Relaxed point defects in Pt2NiPd2 (P4/mmm)

Each is one defect in a periodic cell, named by the atoms that it adds and removes. Nearby atoms may have rearranged, and its site needn't be the most stable one. Unless it was free, the lattice is the bulk crystal's, which may come from another functional.

One interstitial H atom (HNi10Pd20Pt20, net moment 24.3 μB), relaxed in r2SCAN with the lattice free:
51
Lattice="5.4957 -2.7473 0 2.748 5.4948 0 0 0 19.0234" pbc="T T T"
Pt 0.001 0 0.008
Pt 2.75 0 0.008
Pt 5.499 0 0.008
Pt 2.751 2.747 0.006
Pt 5.498 2.748 0.006
Ni 4.124 -1.373 1.773
Ni 1.377 1.373 1.773
Ni 4.125 1.374 1.773
Ni 6.872 1.374 1.773
Ni 4.124 4.12 1.773
Pt 0.003 0 3.483
Pt 2.75 0 3.484
Pt 5.497 0 3.483
Pt 2.75 2.747 3.485
Pt 5.499 2.747 3.485
Pd 4.124 -1.374 5.504
Pd 1.376 1.373 5.504
Pd 4.125 1.373 5.503
Pd 6.872 1.374 5.502
Pd 4.124 4.121 5.503
Pd 0.004 0.002 7.498
Pd 2.75 0 7.496
Pd 5.496 -0.002 7.498
Pd 2.75 2.749 7.492
Pd 5.499 2.745 7.492
Pt 4.119 -1.372 9.479
Pt 1.381 1.372 9.479
Pt 4.122 1.379 9.477
Pt 6.872 1.374 9.469
Pt 4.127 4.115 9.477
Pd 2.75 0 11.482
Pd 5.504 0.054 11.451
Pd 2.758 2.728 11.484
Pd 5.491 2.766 11.484
Pd 2.744 5.441 11.451
H 5.498 -1.374 12.505
Pd 4.067 -1.367 13.55
Pd 1.434 1.367 13.55
Pd 4.143 1.382 13.515
Pd 6.872 1.374 13.515
Pd 4.106 4.112 13.515
Pt 2.75 0 15.564
Pt 5.498 0.004 15.55
Pt 2.754 2.75 15.554
Pt 5.495 2.745 15.554
Pt 2.751 5.49 15.55
Ni 4.129 -1.376 17.263
Ni 1.372 1.376 17.263
Ni 4.124 1.37 17.268
Ni 6.872 1.374 17.264
Ni 4.125 4.124 17.268
